Relaxed structures: Pna21 BeSiN2(010) on Aea2 Si2CN4(100)

3 cells of BeSiN2(010) on 2 of Si2CN4(100), with [100] along [001]; the film is strained by −0.6% and −2.7% in the plane and +1.0% along its normal. The learned potential PET-MAD placed the film on the substrate, for up to three pairs of terminations. DFT then relaxed up to 6 Å on each side of the interface, with the rest of the substrate held and the rest of the film rigid, and the same atoms of each slab alone.

The interface (36 Be, 14 C, 128 N and 64 Si atoms), relaxed in r2SCAN+rVV10:
242
Lattice="4.8351 0 0 0 13.9368 0 0 0 50.4" pbc="T T F"
N 4.102 2.68 7.651
N 1.685 9.649 7.651
N 1.886 0.836 8.076
Si 2.612 2.332 8.145
N 4.683 5.425 8.137
C 4.548 6.603 8.107
N 4.304 7.804 8.076
Si 0.195 9.3 8.145
N 2.265 12.393 8.137
C 2.13 13.571 8.107
Si 4.814 3.79 8.667
Si 2.396 10.758 8.667
N 1.663 3.497 8.943
N 4.08 10.465 8.943
N 4.098 3.741 10.282
N 1.68 10.709 10.282
Si 2.419 4.102 10.401
Si 0.001 11.07 10.401
N 2.147 5.763 10.585
N 4.565 12.732 10.585
C 2.201 6.93 10.884
C 4.618 13.898 10.884
N 4.607 1.131 11.17
N 2.189 8.1 11.17
Si 0.004 2.788 11.51
Si 2.422 9.756 11.51
N 1.672 3.189 11.669
N 4.089 10.158 11.669
N 4.098 3.167 13.02
N 1.681 10.136 13.02
Si 2.423 2.816 13.175
Si 0.005 9.784 13.175
N 2.144 1.196 13.559
N 4.561 8.164 13.559
C 2.175 0 13.7
C 4.593 6.968 13.7
N 4.561 5.772 13.842
N 2.144 12.741 13.842
Si 0.005 4.153 14.226
Si 2.423 11.121 14.226
N 1.681 3.801 14.38
N 4.098 10.769 14.38
N 4.098 3.801 15.744
N 1.681 10.769 15.744
Si 2.423 4.153 15.898
Si 0.005 11.121 15.898
N 2.144 5.772 16.283
N 4.561 12.741 16.283
C 4.593 0 16.424
C 2.175 6.968 16.424
N 4.561 1.196 16.565
N 2.144 8.164 16.565
Si 0.005 2.816 16.95
Si 2.423 9.784 16.95
N 1.681 3.167 17.104
N 4.098 10.136 17.104
N 4.098 3.167 18.467
N 1.681 10.136 18.467
Si 2.423 2.816 18.622
Si 0.005 9.784 18.622
N 2.144 1.196 19.006
N 4.561 8.164 19.006
C 2.175 0 19.147
C 4.593 6.968 19.147
N 4.561 5.772 19.288
N 2.144 12.741 19.288
Si 0.005 4.153 19.673
Si 2.423 11.121 19.673
N 1.681 3.801 19.827
N 4.098 10.769 19.827
N 4.125 3.766 21.195
N 1.669 10.728 21.193
Si 2.437 4.059 21.357
Si 4.82 11.045 21.364
N 4.559 1.088 21.741
N 2.08 8.058 21.843
C 4.566 13.825 21.817
N 2.125 5.647 21.892
C 2.136 6.853 21.862
N 4.502 12.621 21.894
Si 0.05 2.659 22.291
Si 2.382 9.653 22.336
N 1.734 2.932 22.436
N 4.064 9.969 22.488
N 4.151 2.896 23.848
Si 2.471 2.503 23.949
N 1.627 9.909 23.891
N 2.361 0.754 24.049
N 4.577 7.735 24.02
Si 4.792 9.483 23.957
C 4.556 6.653 24.508
C 2.322 13.613 24.562
N 1.769 3.414 25.144
Si 0.139 3.777 25.069
N 4.496 5.553 25.1
N 2.23 12.517 25.128
Si 2.399 10.768 25.206
N 4.029 10.252 25.276
N 1.608 10.615 26.726
Be 1.641 2.978 26.798
N 4.718 3.744 26.805
Si 0.004 9.962 26.815
N 1.624 1.352 26.875
Si 0.134 5.507 26.94
N 1.674 6.054 26.929
Be 1.509 12.367 26.863
N 4.795 12.969 26.892
N 0.046 8.284 26.959
Si 0.196 0.651 27.12
Be 1.518 7.596 27.139
Be 2.394 0.751 28.249
Si 3.966 3.099 28.242
Be 2.409 5.418 28.244
N 4.04 10.624 28.208
N 3.997 1.36 28.265
N 2.36 3.648 28.27
N 4.028 5.995 28.285
Si 4.019 7.734 28.308
Be 2.41 10.041 28.256
Si 3.981 12.357 28.259
N 2.362 12.918 28.284
N 2.411 8.324 28.353
Si 1.575 3.076 29.71
N 4.789 3.646 29.671
Be 4.822 5.406 29.736
Be 4.817 10.036 29.721
N 1.621 10.631 29.73
Si 1.568 12.37 29.732
N 4.774 12.927 29.716
Be 4.804 0.754 29.77
N 1.605 1.333 29.757
N 1.62 5.989 29.774
Si 1.589 7.724 29.774
N 4.803 8.289 29.762
Si 2.397 0.757 31.176
N 4.019 1.323 31.198
Be 4 3.082 31.17
N 2.358 3.655 31.151
Si 2.404 5.398 31.179
N 4.025 5.96 31.2
Be 4.012 7.722 31.198
N 2.375 8.313 31.19
Si 2.405 10.051 31.172
N 4.026 10.616 31.19
Be 4.001 12.366 31.183
N 2.358 12.952 31.161
Si 4.821 0.755 32.631
N 1.605 1.321 32.608
Be 1.59 3.077 32.626
N 4.777 3.664 32.646
Si 4.821 5.401 32.631
N 1.605 5.967 32.608
Be 1.59 7.722 32.626
N 4.777 8.31 32.646
Si 4.821 10.046 32.631
N 1.605 10.613 32.608
Be 1.59 12.368 32.626
N 4.777 12.956 32.646
Be 2.389 0.757 34.081
N 4.035 1.339 34.059
Si 3.997 3.08 34.075
N 2.377 3.643 34.096
Be 2.389 5.403 34.081
N 4.035 5.985 34.059
Si 3.997 7.725 34.075
N 2.377 8.288 34.096
Be 2.389 10.048 34.081
N 4.035 10.63 34.059
Si 3.997 12.371 34.075
N 2.377 12.934 34.096
Be 4.807 0.756 35.524
N 1.617 1.339 35.543
Si 1.578 3.08 35.529
N 4.794 3.642 35.508
Be 4.807 5.402 35.524
N 1.617 5.985 35.543
Si 1.578 7.726 35.529
N 4.794 8.287 35.508
Be 4.807 10.048 35.524
N 1.617 10.631 35.543
Si 1.578 12.371 35.529
N 4.794 12.933 35.508
Si 2.404 0.755 36.972
N 4.023 1.321 36.994
Be 4.007 3.077 36.978
N 2.359 3.664 36.959
Si 2.404 5.401 36.972
N 4.023 5.966 36.994
Be 4.007 7.722 36.978
N 2.359 8.31 36.959
Si 2.404 10.046 36.972
N 4.023 10.612 36.994
Be 4.007 12.368 36.978
N 2.359 12.956 36.959
Si 4.821 0.755 38.427
N 1.605 1.321 38.404
Be 1.59 3.077 38.422
N 4.78 3.664 38.435
Si 4.821 5.401 38.427
N 1.605 5.967 38.404
Be 1.59 7.722 38.422
N 4.78 8.31 38.435
Si 4.821 10.046 38.427
N 1.605 10.613 38.404
Be 1.59 12.368 38.422
N 4.78 12.956 38.435
Be 2.395 0.751 39.828
N 4.036 1.342 39.847
Be 2.395 5.396 39.828
N 4.036 5.987 39.847
Be 2.395 10.042 39.828
N 4.036 10.633 39.847
Si 3.992 3.078 39.852
N 2.368 3.639 39.883
Si 3.992 7.724 39.852
N 2.368 8.285 39.883
Si 3.992 12.37 39.852
N 2.368 12.93 39.883
N 1.611 1.347 41.34
Si 1.571 3.086 41.341
N 4.792 3.649 41.298
N 1.611 5.993 41.34
Si 1.571 7.731 41.341
N 4.792 8.294 41.298
N 1.611 10.639 41.34
Si 1.571 12.377 41.341
N 4.792 12.94 41.298
Be 0.004 0.768 41.383
Be 0.004 5.413 41.383
Be 0.004 10.059 41.383
Si 2.637 0.671 42.526
Si 2.637 5.317 42.526
Si 2.637 9.962 42.526
Be 3.889 2.954 42.561
Be 3.889 7.6 42.561
Be 3.889 12.245 42.561
N 2.411 3.684 42.712
N 2.411 8.329 42.712
N 2.411 12.975 42.712
N 4.067 1.397 42.783
N 4.067 6.043 42.783
N 4.067 10.688 42.783

The strained slab of Pna21 BeSiN2(010) alone (36 Be, 72 N and 36 Si atoms), relaxed in r2SCAN+rVV10:
144
Lattice="4.8351 0 0 0 13.9368 0 0 0 30.24" pbc="T T F"
N 1.646 1.398 7.122
N 1.646 6.043 7.122
N 1.646 10.689 7.122
N 4.824 3.687 7.197
N 4.823 8.332 7.197
N 4.824 12.978 7.197
Be 1.479 2.96 7.333
Be 1.479 7.606 7.333
Be 1.479 12.251 7.333
Si 0.214 0.674 7.376
Si 0.214 5.319 7.376
Si 0.214 9.965 7.376
Be 2.416 0.767 8.532
Be 2.416 5.412 8.532
Be 2.416 10.058 8.532
N 4.023 1.348 8.571
Si 3.987 3.09 8.568
N 2.372 3.653 8.617
N 4.023 5.993 8.571
Si 3.987 7.735 8.568
N 2.372 8.299 8.617
N 4.023 10.639 8.571
Si 3.987 12.381 8.568
N 2.372 12.945 8.617
N 4.782 3.64 10.035
N 4.783 8.286 10.034
N 4.782 12.932 10.034
Be 4.81 0.753 10.074
N 1.614 1.341 10.067
Si 1.573 3.081 10.061
Be 4.81 5.398 10.074
N 1.614 5.986 10.067
Si 1.573 7.726 10.061
Be 4.81 10.044 10.074
N 1.615 10.632 10.067
Si 1.573 12.372 10.061
Si 2.399 0.759 11.49
N 4.02 1.323 11.515
Be 4.003 3.08 11.499
N 2.361 3.665 11.485
Si 2.399 5.405 11.49
N 4.02 5.969 11.515
Be 4.003 7.726 11.499
N 2.362 8.31 11.486
Si 2.4 10.051 11.49
N 4.02 10.615 11.514
Be 4.003 12.372 11.499
N 2.362 12.956 11.485
Si 4.82 0.757 12.947
N 1.603 1.323 12.924
Be 1.588 3.079 12.942
Si 4.82 5.403 12.947
N 1.603 5.969 12.924
Be 1.588 7.724 12.942
Si 4.82 10.048 12.947
N 1.603 10.614 12.924
Be 1.588 12.37 12.942
N 4.776 3.666 12.961
N 4.776 8.312 12.961
N 4.776 12.958 12.961
Be 2.388 0.759 14.397
N 4.033 1.341 14.375
Si 3.995 3.082 14.391
N 2.376 3.644 14.411
Be 2.388 5.405 14.397
N 4.033 5.987 14.375
Si 3.995 7.727 14.391
N 2.376 8.29 14.411
Be 2.388 10.05 14.397
N 4.033 10.632 14.375
Si 3.995 12.373 14.391
N 2.376 12.936 14.411
Be 4.806 0.758 15.839
Si 1.577 3.082 15.844
N 4.793 3.643 15.824
Be 4.806 5.404 15.839
Si 1.577 7.728 15.844
N 4.793 8.289 15.824
Be 4.806 10.05 15.839
Si 1.577 12.373 15.844
N 4.793 12.935 15.824
N 1.616 1.341 15.859
N 1.616 5.987 15.859
N 1.616 10.633 15.859
Si 2.403 0.757 17.287
N 4.022 1.323 17.309
Be 4.005 3.079 17.294
N 2.357 3.666 17.275
Si 2.403 5.403 17.287
N 4.022 5.968 17.309
Be 4.005 7.724 17.294
N 2.357 8.312 17.275
Si 2.403 10.048 17.287
N 4.022 10.614 17.309
Be 4.005 12.37 17.294
N 2.357 12.958 17.275
Si 4.82 0.757 18.742
N 1.603 1.323 18.72
Be 1.588 3.079 18.738
Si 4.82 5.403 18.742
N 1.603 5.969 18.72
Be 1.588 7.724 18.738
Si 4.82 10.048 18.742
N 1.603 10.614 18.72
Be 1.588 12.37 18.738
N 4.779 3.666 18.751
N 4.779 8.312 18.751
N 4.779 12.958 18.751
Be 2.393 0.753 20.144
Be 2.393 5.398 20.144
Be 2.393 10.044 20.144
N 4.034 1.344 20.162
Si 3.99 3.08 20.168
N 2.367 3.641 20.199
N 4.034 5.989 20.162
Si 3.99 7.726 20.168
N 2.367 8.287 20.199
N 4.034 10.635 20.162
Si 3.99 12.371 20.168
N 2.367 12.932 20.199
N 4.79 3.651 21.614
N 4.79 8.296 21.614
N 4.79 12.942 21.614
Be 0.003 0.77 21.699
N 1.609 1.349 21.656
Si 1.57 3.088 21.657
Be 0.003 5.415 21.699
N 1.609 5.995 21.656
Si 1.57 7.733 21.657
Be 0.003 10.061 21.699
N 1.609 10.641 21.656
Si 1.57 12.379 21.657
Si 2.635 0.673 22.842
Si 2.635 5.319 22.842
Si 2.635 9.964 22.842
Be 3.888 2.956 22.877
Be 3.888 7.602 22.877
Be 3.888 12.247 22.877
N 2.409 3.686 23.028
N 2.409 8.331 23.028
N 2.409 12.977 23.028
N 4.066 1.399 23.099
N 4.066 6.045 23.099
N 4.066 10.69 23.099

The interface (36 Be, 14 C, 128 N and 64 Si atoms), relaxed in r2SCAN+rVV10:
242
Lattice="4.8351 0 0 0 13.9368 0 0 0 50.4" pbc="T T F"
N 4.102 2.68 7.656
N 1.685 9.649 7.656
N 1.886 0.836 8.081
Si 2.612 2.332 8.15
N 4.683 5.425 8.142
C 4.548 6.603 8.112
N 4.304 7.804 8.081
Si 0.195 9.3 8.15
N 2.265 12.393 8.142
C 2.13 13.571 8.112
Si 4.814 3.79 8.672
Si 2.396 10.758 8.672
N 1.663 3.497 8.948
N 4.08 10.465 8.948
N 4.098 3.741 10.287
N 1.68 10.709 10.287
Si 2.419 4.102 10.406
Si 0.001 11.07 10.406
N 2.147 5.763 10.59
N 4.565 12.732 10.59
C 2.201 6.93 10.889
C 4.618 13.898 10.889
N 4.607 1.131 11.175
N 2.189 8.1 11.175
Si 0.004 2.788 11.515
Si 2.422 9.756 11.515
N 1.672 3.189 11.674
N 4.089 10.158 11.674
N 4.098 3.167 13.025
N 1.681 10.136 13.025
Si 2.423 2.816 13.18
Si 0.005 9.784 13.18
N 2.144 1.196 13.564
N 4.561 8.164 13.564
C 2.175 0 13.706
C 4.593 6.968 13.706
N 4.561 5.772 13.847
N 2.144 12.741 13.847
Si 0.005 4.153 14.231
Si 2.423 11.121 14.231
N 1.681 3.801 14.386
N 4.098 10.769 14.386
N 4.098 3.801 15.749
N 1.681 10.769 15.749
Si 2.423 4.153 15.903
Si 0.005 11.121 15.903
N 2.144 5.772 16.288
N 4.561 12.741 16.288
C 4.593 0 16.429
C 2.175 6.968 16.429
N 4.561 1.196 16.57
N 2.144 8.164 16.57
Si 0.005 2.816 16.955
Si 2.423 9.784 16.955
N 1.681 3.167 17.109
N 4.098 10.136 17.109
N 4.098 3.167 18.472
N 1.681 10.136 18.472
Si 2.423 2.816 18.627
Si 0.005 9.784 18.627
N 2.144 1.196 19.011
N 4.561 8.164 19.011
C 2.175 0 19.152
C 4.593 6.968 19.152
N 4.561 5.772 19.294
N 2.144 12.741 19.294
Si 0.005 4.153 19.678
Si 2.423 11.121 19.678
N 1.681 3.801 19.832
N 4.098 10.769 19.832
N 4.12 3.766 21.199
N 1.674 10.73 21.198
Si 2.435 4.08 21.357
Si 4.823 11.027 21.374
N 4.557 1.089 21.755
N 2.096 8.062 21.818
C 4.572 13.821 21.821
N 2.112 5.652 21.899
C 2.137 6.861 21.856
N 4.516 12.62 21.892
Si 0.041 2.66 22.291
Si 2.395 9.653 22.343
N 1.723 2.958 22.452
N 4.076 9.956 22.489
Si 2.48 2.5 23.923
N 4.147 2.89 23.854
N 1.631 9.898 23.89
N 2.336 0.754 24.043
N 4.616 7.722 24.001
Si 4.787 9.473 23.991
C 4.559 6.622 24.459
C 2.29 13.647 24.605
N 4.464 5.511 24.989
Si 0.077 3.855 25.061
N 1.744 3.381 25.155
Si 2.449 10.668 25.218
N 2.191 12.549 25.197
N 4.045 10.234 25.282
N 1.63 10.644 26.737
Si 1.561 2.87 26.828
N 4.754 3.624 26.802
Be 4.814 9.968 26.79
N 1.565 1.228 26.91
N 1.63 5.937 26.887
N 0.028 8.282 26.927
Si 1.472 12.382 26.874
N 4.75 12.967 26.909
Be 0.092 5.413 26.953
Be 0.122 0.613 27.128
Si 1.482 7.528 27.111
N 2.349 3.6 28.199
Be 2.413 5.346 28.212
Be 2.406 10.041 28.221
Be 2.365 0.703 28.258
N 4.003 1.31 28.328
Si 3.948 3.033 28.263
N 4.034 5.953 28.299
Si 4.022 7.702 28.286
N 2.426 8.306 28.276
N 4.042 10.599 28.275
Si 3.972 12.336 28.279
N 2.353 12.889 28.265
Be 1.567 3.025 29.717
N 4.764 3.629 29.672
Si 4.82 5.371 29.731
N 4.785 8.268 29.743
Si 4.814 10.016 29.715
N 1.601 10.579 29.729
Be 1.562 12.333 29.737
N 4.751 12.915 29.736
Si 4.802 0.719 29.758
N 1.585 1.284 29.772
N 1.606 5.933 29.755
Be 1.584 7.688 29.785
Si 2.387 0.717 31.187
N 4.004 1.292 31.179
Be 3.989 3.04 31.169
N 2.348 3.624 31.183
Si 2.394 5.364 31.181
N 4.017 5.925 31.164
Be 4.003 7.689 31.183
N 2.362 8.275 31.201
Si 2.393 10.02 31.172
N 4.015 10.576 31.156
Be 3.993 12.331 31.177
N 2.351 12.914 31.195
Be 4.795 0.721 32.63
N 1.606 1.303 32.608
Si 1.568 3.043 32.624
N 4.784 3.606 32.645
Be 4.795 5.367 32.63
N 1.606 5.949 32.608
Si 1.568 7.689 32.624
N 4.784 8.252 32.645
Be 4.795 10.012 32.63
N 1.606 10.594 32.608
Si 1.568 12.335 32.624
N 4.784 12.897 32.645
Be 2.378 0.72 34.073
N 4.023 1.303 34.092
Si 3.985 3.044 34.078
N 2.365 3.605 34.058
Be 2.378 5.366 34.073
N 4.023 5.949 34.092
Si 3.985 7.689 34.078
N 2.365 8.251 34.058
Be 2.378 10.011 34.073
N 4.023 10.594 34.092
Si 3.985 12.335 34.078
N 2.365 12.896 34.058
Si 4.811 0.719 35.521
N 1.594 1.284 35.543
Be 1.578 3.041 35.527
N 4.765 3.628 35.508
Si 4.811 5.365 35.521
N 1.594 5.93 35.543
Be 1.578 7.686 35.527
N 4.765 8.274 35.508
Si 4.811 10.01 35.521
N 1.594 10.576 35.543
Be 1.578 12.332 35.527
N 4.765 12.919 35.508
Si 2.393 0.719 36.976
N 4.011 1.285 36.953
Be 3.996 3.041 36.971
N 2.348 3.628 36.991
Si 2.393 5.364 36.976
N 4.011 5.931 36.953
Be 3.996 7.686 36.971
N 2.348 8.274 36.991
Si 2.393 10.01 36.976
N 4.011 10.576 36.953
Be 3.996 12.332 36.971
N 2.348 12.919 36.991
Be 4.795 0.721 38.426
N 1.606 1.303 38.404
Si 1.568 3.043 38.42
N 4.784 3.607 38.433
Be 4.795 5.367 38.426
N 1.606 5.949 38.404
Si 1.568 7.689 38.42
N 4.784 8.253 38.433
Be 4.795 10.012 38.426
N 1.606 10.594 38.404
Si 1.568 12.335 38.42
N 4.784 12.899 38.433
Be 2.387 0.714 39.825
N 2.362 3.612 39.846
Be 2.387 5.359 39.825
N 2.362 8.257 39.846
Be 2.387 10.005 39.825
N 2.362 12.903 39.846
N 4.032 1.302 39.879
Si 3.98 3.044 39.852
N 4.032 5.948 39.879
Si 3.98 7.689 39.852
N 4.032 10.593 39.879
Si 3.98 12.335 39.852
Si 4.811 0.722 41.33
N 1.577 1.304 41.346
N 4.751 3.63 41.3
Si 4.811 5.368 41.33
N 1.577 5.949 41.346
N 4.751 8.276 41.3
Si 4.811 10.013 41.33
N 1.577 10.595 41.346
N 4.751 12.921 41.3
Be 1.551 3.048 41.401
Be 1.551 7.693 41.401
Be 1.551 12.339 41.401
Be 3.798 2.943 42.545
Be 3.798 7.589 42.545
Be 3.798 12.234 42.545
Si 2.529 0.567 42.55
Si 2.529 5.213 42.55
Si 2.529 9.858 42.55
N 3.995 1.344 42.711
N 3.995 5.989 42.711
N 3.995 10.635 42.711
N 2.355 3.615 42.78
N 2.355 8.261 42.78
N 2.355 12.906 42.78

The strained slab of Pna21 BeSiN2(010) alone (36 Be, 72 N and 36 Si atoms), relaxed in r2SCAN+rVV10:
144
Lattice="4.8351 0 0 0 13.9368 0 0 0 30.24" pbc="T T F"
N 1.609 1.297 7.128
N 1.609 5.942 7.128
N 1.609 10.588 7.128
N 4.806 3.667 7.194
N 4.806 8.313 7.194
N 4.806 12.958 7.194
Si 1.442 2.897 7.346
Si 1.441 7.542 7.346
Si 1.442 12.188 7.346
Be 0.156 0.629 7.353
Be 0.156 5.275 7.353
Be 0.156 9.921 7.353
Be 2.413 0.727 8.506
Be 2.413 5.372 8.506
Be 2.413 10.018 8.506
N 4.039 1.308 8.614
Si 3.989 3.05 8.58
N 2.384 3.629 8.567
N 4.039 5.953 8.614
Si 3.989 7.695 8.58
N 2.384 8.274 8.567
N 4.039 10.599 8.614
Si 3.989 12.341 8.58
N 2.384 12.92 8.567
N 4.766 3.626 10.04
N 4.766 8.271 10.04
N 4.766 12.917 10.04
Si 4.815 0.725 10.059
N 1.6 1.292 10.067
Be 1.571 3.041 10.081
Si 4.814 5.37 10.059
N 1.6 5.938 10.067
Be 1.571 7.686 10.081
Si 4.815 10.016 10.059
N 1.6 10.583 10.067
Be 1.571 12.332 10.081
Si 2.392 0.727 11.496
N 4.013 1.289 11.487
Be 3.996 3.045 11.495
N 2.355 3.63 11.513
Si 2.392 5.372 11.496
N 4.013 5.935 11.487
Be 3.996 7.69 11.495
N 2.355 8.276 11.513
Si 2.392 10.018 11.496
N 4.013 10.581 11.487
Be 3.996 12.336 11.495
N 2.355 12.921 11.513
Be 4.796 0.725 12.948
N 1.607 1.307 12.926
Si 1.568 3.047 12.942
Be 4.796 5.37 12.948
N 1.607 5.952 12.926
Si 1.568 7.693 12.942
Be 4.796 10.016 12.948
N 1.607 10.598 12.926
Si 1.568 12.338 12.942
N 4.784 3.61 12.963
N 4.784 8.255 12.963
N 4.784 12.901 12.963
Be 2.379 0.724 14.391
N 4.024 1.307 14.41
Si 3.985 3.048 14.396
N 2.366 3.609 14.376
Be 2.379 5.37 14.391
N 4.024 5.952 14.41
Si 3.985 7.693 14.396
N 2.366 8.255 14.376
Be 2.379 10.015 14.391
N 4.024 10.598 14.41
Si 3.985 12.339 14.396
N 2.366 12.9 14.376
Si 4.811 0.723 15.839
Be 1.579 3.044 15.845
N 4.766 3.632 15.826
Si 4.811 5.368 15.839
Be 1.579 7.69 15.845
N 4.766 8.277 15.826
Si 4.811 10.014 15.839
Be 1.579 12.336 15.845
N 4.766 12.923 15.826
N 1.595 1.288 15.861
N 1.595 5.934 15.861
N 1.595 10.579 15.861
Si 2.393 0.722 17.294
N 4.011 1.289 17.271
Be 3.997 3.044 17.289
N 2.349 3.632 17.309
Si 2.393 5.368 17.294
N 4.011 5.934 17.271
Be 3.997 7.69 17.289
N 2.349 8.277 17.309
Si 2.393 10.014 17.294
N 4.011 10.58 17.271
Be 3.997 12.335 17.289
N 2.349 12.923 17.309
Be 4.796 0.725 18.744
N 1.607 1.307 18.722
Si 1.568 3.047 18.738
Be 4.796 5.37 18.744
N 1.607 5.952 18.722
Si 1.568 7.693 18.738
Be 4.796 10.016 18.744
N 1.607 10.598 18.722
Si 1.568 12.338 18.738
N 4.785 3.611 18.751
N 4.785 8.257 18.751
N 4.785 12.902 18.751
Be 2.388 0.717 20.143
Be 2.388 5.363 20.143
Be 2.388 10.008 20.143
N 4.032 1.306 20.197
Si 3.981 3.047 20.17
N 2.362 3.615 20.164
N 4.032 5.951 20.197
Si 3.981 7.693 20.17
N 2.362 8.261 20.164
N 4.032 10.597 20.197
Si 3.981 12.339 20.17
N 2.362 12.907 20.164
Si 4.812 0.726 21.648
N 4.752 3.634 21.618
Si 4.812 5.371 21.648
N 4.752 8.279 21.618
Si 4.812 10.017 21.648
N 4.752 12.925 21.618
N 1.578 1.307 21.664
Be 1.552 3.051 21.718
N 1.578 5.953 21.664
Be 1.552 7.697 21.718
N 1.578 10.598 21.664
Be 1.552 12.342 21.718
Si 2.53 0.571 22.868
Be 3.799 2.947 22.863
Si 2.53 5.216 22.868
Be 3.799 7.592 22.863
Si 2.53 9.862 22.868
Be 3.799 12.238 22.863
N 3.995 1.347 23.029
N 3.995 5.993 23.029
N 3.995 10.639 23.029
N 2.356 3.619 23.098
N 2.356 8.264 23.098
N 2.356 12.91 23.098
